Relaxed structures from a DFT study of Al(CH3CH(CH2)CH3)F2 adsorbed on Al-terminated RuAl(100)

They can include metastable forms and reference structures, such as a clean host or a free molecule. Learned potentials proposed many of the starting structures, and made any amorphous part.

A slab (Al49C4F2H9Ru36), relaxed in rev-vdW-DF2 with the first 48 atoms held:
100
Lattice="10.7907 0 0 -4.1503 9.9606 0 0 0 27.5" pbc="T T F"
Al 0 0 6
Al 4.15 0.83 6
Al 8.3 1.66 6
Al 1.66 2.49 6
Al 5.81 3.32 6
Al -0.83 4.15 6
Al 3.32 4.98 6
Al 7.471 5.81 6
Al 0.83 6.64 6
Al 4.98 7.471 6
Al -1.66 8.3 6
Al 2.49 9.131 6
Ru 2.075 0.415 7.496
Ru 6.225 1.245 7.496
Ru -0.415 2.075 7.496
Ru 3.735 2.905 7.496
Ru 7.886 3.735 7.496
Ru 1.245 4.565 7.496
Ru 5.395 5.395 7.496
Ru -1.245 6.225 7.496
Ru 2.905 7.056 7.496
Ru 7.055 7.886 7.496
Ru 0.415 8.716 7.496
Ru 4.565 9.546 7.496
Al 0 0 8.993
Al 4.15 0.83 8.993
Al 8.3 1.66 8.993
Al 1.66 2.49 8.993
Al 5.81 3.32 8.993
Al -0.83 4.15 8.993
Al 3.32 4.98 8.993
Al 7.471 5.81 8.993
Al 0.83 6.64 8.993
Al 4.98 7.471 8.993
Al -1.66 8.3 8.993
Al 2.49 9.131 8.993
Ru 2.075 0.415 10.489
Ru 6.225 1.245 10.489
Ru -0.415 2.075 10.489
Ru 3.735 2.905 10.489
Ru 7.886 3.735 10.489
Ru 1.245 4.565 10.489
Ru 5.395 5.395 10.489
Ru -1.245 6.225 10.489
Ru 2.905 7.056 10.489
Ru 7.055 7.886 10.489
Ru 0.415 8.716 10.489
Ru 4.565 9.546 10.489
Al 4.157 0.816 11.955
Al 8.298 1.649 11.963
Al 1.66 2.49 11.951
Al 5.813 3.332 11.958
Al -0.83 4.151 11.953
Al 3.316 5.015 11.99
Al 7.455 5.811 11.957
Al 0.864 6.65 11.99
Al 4.951 7.469 12.012
Al -1.651 8.305 11.959
Al 2.5 9.102 12.011
Al 6.63 9.953 11.963
Ru 2.075 0.415 13.507
Ru 6.223 1.262 13.517
Ru -0.412 2.079 13.489
Ru 3.737 2.887 13.481
Ru 7.889 3.736 13.513
Ru 1.246 4.566 13.509
Ru 5.386 5.411 13.531
Ru -1.262 6.22 13.486
Ru 7.073 7.889 13.522
Ru 0.433 8.715 13.529
Ru 4.554 9.53 13.545
Ru 2.914 7.067 13.976
Al -0.006 0.018 14.769
Al 4.138 0.832 14.774
Al 8.319 1.66 14.77
Al 1.653 2.485 14.768
Al 5.81 3.333 14.774
Al -0.825 4.143 14.777
Al 3.341 4.843 14.811
Al 7.47 5.798 14.776
Al 0.699 6.605 14.809
Al -1.645 8.308 14.778
Al 5.153 7.508 14.941
Al 2.454 9.308 14.939
Al 3.004 7.226 16.55
F 4.814 7.48 16.794
F 2.524 8.979 16.799
H 3.089 4.354 16.982
H 1.222 6.028 17.921
C 2.939 4.699 18.045
C 2.322 6.109 18.03
H 1.05 3.611 18.145
H 5.006 5.404 18.22
H 2.468 2.644 18.639
H 4.782 3.683 18.628
C 2.018 3.65 18.67
C 4.324 4.683 18.693
H 2.485 6.598 19.008
H 1.819 3.902 19.725
H 4.243 4.948 19.76

A slab (Al49C4F2H9Ru36), relaxed in rev-vdW-DF2 with the first 48 atoms held:
100
Lattice="10.7907 0 0 -4.1503 9.9606 0 0 0 27.5" pbc="T T F"
Al 0 0 6
Al 4.15 0.83 6
Al 8.3 1.66 6
Al 1.66 2.49 6
Al 5.81 3.32 6
Al -0.83 4.15 6
Al 3.32 4.98 6
Al 7.471 5.81 6
Al 0.83 6.64 6
Al 4.98 7.471 6
Al -1.66 8.3 6
Al 2.49 9.131 6
Ru 2.075 0.415 7.496
Ru 6.225 1.245 7.496
Ru -0.415 2.075 7.496
Ru 3.735 2.905 7.496
Ru 7.886 3.735 7.496
Ru 1.245 4.565 7.496
Ru 5.395 5.395 7.496
Ru -1.245 6.225 7.496
Ru 2.905 7.056 7.496
Ru 7.055 7.886 7.496
Ru 0.415 8.716 7.496
Ru 4.565 9.546 7.496
Al 0 0 8.993
Al 4.15 0.83 8.993
Al 8.3 1.66 8.993
Al 1.66 2.49 8.993
Al 5.81 3.32 8.993
Al -0.83 4.15 8.993
Al 3.32 4.98 8.993
Al 7.471 5.81 8.993
Al 0.83 6.64 8.993
Al 4.98 7.471 8.993
Al -1.66 8.3 8.993
Al 2.49 9.131 8.993
Ru 2.075 0.415 10.489
Ru 6.225 1.245 10.489
Ru -0.415 2.075 10.489
Ru 3.735 2.905 10.489
Ru 7.886 3.735 10.489
Ru 1.245 4.565 10.489
Ru 5.395 5.395 10.489
Ru -1.245 6.225 10.489
Ru 2.905 7.056 10.489
Ru 7.055 7.886 10.489
Ru 0.415 8.716 10.489
Ru 4.565 9.546 10.489
Al 4.141 0.83 11.958
Al 8.306 1.642 11.96
Al 1.657 2.482 11.961
Al 5.807 3.328 11.958
Al -0.832 4.152 11.953
Al 3.325 4.985 11.959
Al 7.459 5.842 11.991
Al 0.827 6.64 11.951
Al 5.012 7.477 12.01
Al -1.694 8.3 11.99
Al 2.509 9.134 11.959
Al 6.646 9.931 12.011
Ru 2.06 0.411 13.536
Ru 6.218 1.252 13.512
Ru -0.42 2.09 13.52
Ru 3.736 2.905 13.497
Ru 7.886 3.714 13.489
Ru 1.241 4.566 13.5
Ru 5.393 5.41 13.532
Ru -1.249 6.229 13.506
Ru 2.892 7.053 13.514
Ru 0.436 8.723 13.484
Ru 4.585 9.53 13.54
Ru 7.047 7.893 13.977
Al 4.141 0.834 14.776
Al 8.288 1.641 14.771
Al 1.671 2.504 14.774
Al 5.8 3.329 14.778
Al -0.827 4.161 14.778
Al 3.311 4.964 14.772
Al 7.502 5.676 14.81
Al 0.828 6.635 14.768
Al -1.522 8.325 14.812
Al 2.497 9.147 14.77
Al -0.033 0.172 14.941
Al 4.806 7.431 14.938
Al 6.887 7.983 16.551
F 5.131 7.509 16.797
F 6.634 9.793 16.794
H -1.011 7.957 16.994
H 8.03 6.182 17.936
C -2.805 7.285 18.035
C -1.374 7.853 18.055
H -0.359 5.93 18.231
H -2.007 9.949 18.158
H -0.303 9.674 18.605
C -0.37 6.914 18.725
H 0.653 7.325 18.698
C -1.32 9.255 18.664
H 7.498 7.471 19.011
H -1.607 9.215 19.728
H -0.646 6.757 19.781

A slab (Al49C4F2H9Ru36), relaxed in rev-vdW-DF2 with the first 48 atoms held:
100
Lattice="10.7907 0 0 -4.1503 9.9606 0 0 0 27.5" pbc="T T F"
Al 0 0 6
Al 4.15 0.83 6
Al 8.3 1.66 6
Al 1.66 2.49 6
Al 5.81 3.32 6
Al -0.83 4.15 6
Al 3.32 4.98 6
Al 7.471 5.81 6
Al 0.83 6.64 6
Al 4.98 7.471 6
Al -1.66 8.3 6
Al 2.49 9.131 6
Ru 2.075 0.415 7.496
Ru 6.225 1.245 7.496
Ru -0.415 2.075 7.496
Ru 3.735 2.905 7.496
Ru 7.886 3.735 7.496
Ru 1.245 4.565 7.496
Ru 5.395 5.395 7.496
Ru -1.245 6.225 7.496
Ru 2.905 7.056 7.496
Ru 7.055 7.886 7.496
Ru 0.415 8.716 7.496
Ru 4.565 9.546 7.496
Al 0 0 8.993
Al 4.15 0.83 8.993
Al 8.3 1.66 8.993
Al 1.66 2.49 8.993
Al 5.81 3.32 8.993
Al -0.83 4.15 8.993
Al 3.32 4.98 8.993
Al 7.471 5.81 8.993
Al 0.83 6.64 8.993
Al 4.98 7.471 8.993
Al -1.66 8.3 8.993
Al 2.49 9.131 8.993
Ru 2.075 0.415 10.489
Ru 6.225 1.245 10.489
Ru -0.415 2.075 10.489
Ru 3.735 2.905 10.489
Ru 7.886 3.735 10.489
Ru 1.245 4.565 10.489
Ru 5.395 5.395 10.489
Ru -1.245 6.225 10.489
Ru 2.905 7.056 10.489
Ru 7.055 7.886 10.489
Ru 0.415 8.716 10.489
Ru 4.565 9.546 10.489
Al 10.761 -0.001 12.01
Al 4.157 0.835 11.96
Al 8.311 1.632 12.011
Al 1.652 2.482 11.964
Al 5.817 3.307 11.955
Al -0.832 4.139 11.964
Al 3.32 4.979 11.952
Al 7.473 5.82 11.958
Al 0.829 6.64 11.953
Al 4.976 7.505 11.987
Al -1.674 8.303 11.956
Al 2.523 9.14 11.989
Ru 2.09 0.418 13.526
Ru 6.243 1.245 13.526
Ru -0.425 2.058 13.544
Ru 3.735 2.907 13.513
Ru 7.883 3.751 13.521
Ru 1.249 4.569 13.492
Ru 5.397 5.378 13.482
Ru -1.242 6.226 13.512
Ru 2.905 7.056 13.505
Ru 7.047 7.902 13.523
Ru 0.397 8.71 13.488
Ru 4.569 9.555 13.965
Al 4.165 0.838 14.778
Al 1.652 2.506 14.772
Al 5.8 3.319 14.775
Al -0.811 4.15 14.769
Al 3.314 4.981 14.775
Al 7.471 5.826 14.772
Al 0.835 6.632 14.777
Al 5.001 7.335 14.803
Al -1.664 8.287 14.777
Al 2.356 9.097 14.807
Al 0.163 0.032 14.942
Al 8.272 1.83 14.939
Al 4.641 9.687 16.561
F 8.359 1.509 16.782
F 6.455 9.93 16.793
H 6.146 7.206 17.627
H 3.006 8.088 17.692
H 4.713 6.148 17.782
C 3.803 8.744 18.097
C 5.411 6.792 18.343
H 3.269 9.532 18.664
H 5.968 6.151 19.045
C 4.67 7.918 19.068
H 6.382 9.27 19.179
H 3.995 7.441 19.805
C 5.648 8.799 19.85
H 5.117 9.6 20.386
H 6.204 8.207 20.593

A slab (Al49C4F2H9Ru36), relaxed in rev-vdW-DF2 with the first 48 atoms held:
100
Lattice="10.7907 0 0 -4.1503 9.9606 0 0 0 27.5" pbc="T T F"
Al 0 0 6
Al 4.15 0.83 6
Al 8.3 1.66 6
Al 1.66 2.49 6
Al 5.81 3.32 6
Al -0.83 4.15 6
Al 3.32 4.98 6
Al 7.471 5.81 6
Al 0.83 6.64 6
Al 4.98 7.471 6
Al -1.66 8.3 6
Al 2.49 9.131 6
Ru 2.075 0.415 7.496
Ru 6.225 1.245 7.496
Ru -0.415 2.075 7.496
Ru 3.735 2.905 7.496
Ru 7.886 3.735 7.496
Ru 1.245 4.565 7.496
Ru 5.395 5.395 7.496
Ru -1.245 6.225 7.496
Ru 2.905 7.056 7.496
Ru 7.055 7.886 7.496
Ru 0.415 8.716 7.496
Ru 4.565 9.546 7.496
Al 0 0 8.993
Al 4.15 0.83 8.993
Al 8.3 1.66 8.993
Al 1.66 2.49 8.993
Al 5.81 3.32 8.993
Al -0.83 4.15 8.993
Al 3.32 4.98 8.993
Al 7.471 5.81 8.993
Al 0.83 6.64 8.993
Al 4.98 7.471 8.993
Al -1.66 8.3 8.993
Al 2.49 9.131 8.993
Ru 2.075 0.415 10.489
Ru 6.225 1.245 10.489
Ru -0.415 2.075 10.489
Ru 3.735 2.905 10.489
Ru 7.886 3.735 10.489
Ru 1.245 4.565 10.489
Ru 5.395 5.395 10.489
Ru -1.245 6.225 10.489
Ru 2.905 7.056 10.489
Ru 7.055 7.886 10.489
Ru 0.415 8.716 10.489
Ru 4.565 9.546 10.489
Al 10.777 0.002 11.956
Al 4.183 0.84 11.989
Al 8.271 1.66 12.01
Al 1.667 2.495 11.96
Al 5.821 3.293 12.01
Al -0.839 4.143 11.965
Al 3.327 4.968 11.956
Al 7.468 5.799 11.964
Al 0.83 6.639 11.952
Al 4.982 7.48 11.958
Al -1.661 8.3 11.953
Al 2.486 9.165 11.987
Ru 2.057 0.409 13.488
Ru -0.4 2.079 13.526
Ru 3.753 2.906 13.525
Ru 7.876 3.719 13.544
Ru 1.245 4.568 13.513
Ru 5.393 5.411 13.522
Ru -1.241 6.23 13.493
Ru 2.907 7.038 13.484
Ru 7.059 7.887 13.513
Ru 0.415 8.716 13.504
Ru 4.557 9.562 13.523
Ru 6.231 1.254 13.962
Al 4.016 0.797 14.807
Al 1.675 2.498 14.777
Al -0.838 4.167 14.772
Al 3.309 4.978 14.776
Al 7.489 5.81 14.77
Al 0.825 6.642 14.777
Al 4.982 7.487 14.772
Al -1.655 8.293 14.777
Al 2.51 8.995 14.803
Al 6.636 9.948 14.777
Al 8.465 1.694 14.944
Al 5.781 3.49 14.939
Al 6.304 1.38 16.55
F 8.116 1.633 16.794
F 5.862 3.159 16.783
H 3.785 8.959 17.52
H 0.706 9.592 17.798
H 2.519 7.813 18.045
C 5.576 0.412 18.117
C 3.215 8.596 18.394
H 4.971 1.157 18.671
H 3.935 8.121 19.078
C 2.448 9.73 19.077
H 7.333 0.541 19.376
H 1.029 8.434 20.098
C 1.766 9.214 20.349
H 5.383 0.062 20.87
H 2.495 8.778 21.05

A slab (Al49C4F2H9Ru36), relaxed in rev-vdW-DF2 with the first 48 atoms held:
100
Lattice="10.7907 0 0 -4.1503 9.9606 0 0 0 27.5" pbc="T T F"
Al 0 0 6
Al 4.15 0.83 6
Al 8.3 1.66 6
Al 1.66 2.49 6
Al 5.81 3.32 6
Al -0.83 4.15 6
Al 3.32 4.98 6
Al 7.471 5.81 6
Al 0.83 6.64 6
Al 4.98 7.471 6
Al -1.66 8.3 6
Al 2.49 9.131 6
Ru 2.075 0.415 7.496
Ru 6.225 1.245 7.496
Ru -0.415 2.075 7.496
Ru 3.735 2.905 7.496
Ru 7.886 3.735 7.496
Ru 1.245 4.565 7.496
Ru 5.395 5.395 7.496
Ru -1.245 6.225 7.496
Ru 2.905 7.056 7.496
Ru 7.055 7.886 7.496
Ru 0.415 8.716 7.496
Ru 4.565 9.546 7.496
Al 0 0 8.993
Al 4.15 0.83 8.993
Al 8.3 1.66 8.993
Al 1.66 2.49 8.993
Al 5.81 3.32 8.993
Al -0.83 4.15 8.993
Al 3.32 4.98 8.993
Al 7.471 5.81 8.993
Al 0.83 6.64 8.993
Al 4.98 7.471 8.993
Al -1.66 8.3 8.993
Al 2.49 9.131 8.993
Ru 2.075 0.415 10.489
Ru 6.225 1.245 10.489
Ru -0.415 2.075 10.489
Ru 3.735 2.905 10.489
Ru 7.886 3.735 10.489
Ru 1.245 4.565 10.489
Ru 5.395 5.395 10.489
Ru -1.245 6.225 10.489
Ru 2.905 7.056 10.489
Ru 7.055 7.886 10.489
Ru 0.415 8.716 10.489
Ru 4.565 9.546 10.489
Al 0.033 0.001 11.989
Al 4.121 0.823 12.009
Al 8.302 1.66 11.953
Al 1.672 2.459 11.989
Al 5.807 3.315 11.96
Al -0.829 4.15 11.953
Al 3.323 4.974 11.958
Al 7.474 5.815 11.96
Al 0.826 6.658 11.96
Al 4.987 7.47 11.958
Al -1.665 8.33 12.008
Al 2.471 9.127 11.96
Ru 6.24 1.247 13.521
Ru -0.412 2.074 13.502
Ru 3.739 2.891 13.529
Ru 7.89 3.732 13.504
Ru 1.243 4.587 13.491
Ru 5.395 5.395 13.498
Ru -1.242 6.213 13.522
Ru 2.913 7.05 13.516
Ru 7.07 7.887 13.527
Ru 0.393 8.729 13.537
Ru 4.544 9.538 13.489
Ru 2.082 0.41 13.95
Al 8.308 1.665 14.777
Al 1.631 2.624 14.803
Al 5.819 3.335 14.773
Al -0.833 4.142 14.777
Al 3.33 4.97 14.778
Al 7.46 5.797 14.773
Al 0.841 6.66 14.772
Al 4.994 7.465 14.777
Al 2.476 9.113 14.771
Al 6.506 9.936 14.804
Al 4.315 0.865 14.936
Al -1.632 8.137 14.938
Al 2.207 0.337 16.536
F 3.979 0.784 16.783
F -1.696 8.488 16.784
H 0.762 2.088 17.712
C 1.173 1.109 18.032
H 0.275 0.478 18.205
H 2.819 1.913 19.174
H -1.043 9.399 19.232
C 1.927 1.286 19.365
C -1.741 9.903 19.918
H 0.727 2.991 20.021
H -2.595 9.225 20.081
C 1.058 2.011 20.397
H 0.157 1.418 20.625
H 2.923 0.072 20.883
H 1.602 2.175 21.341
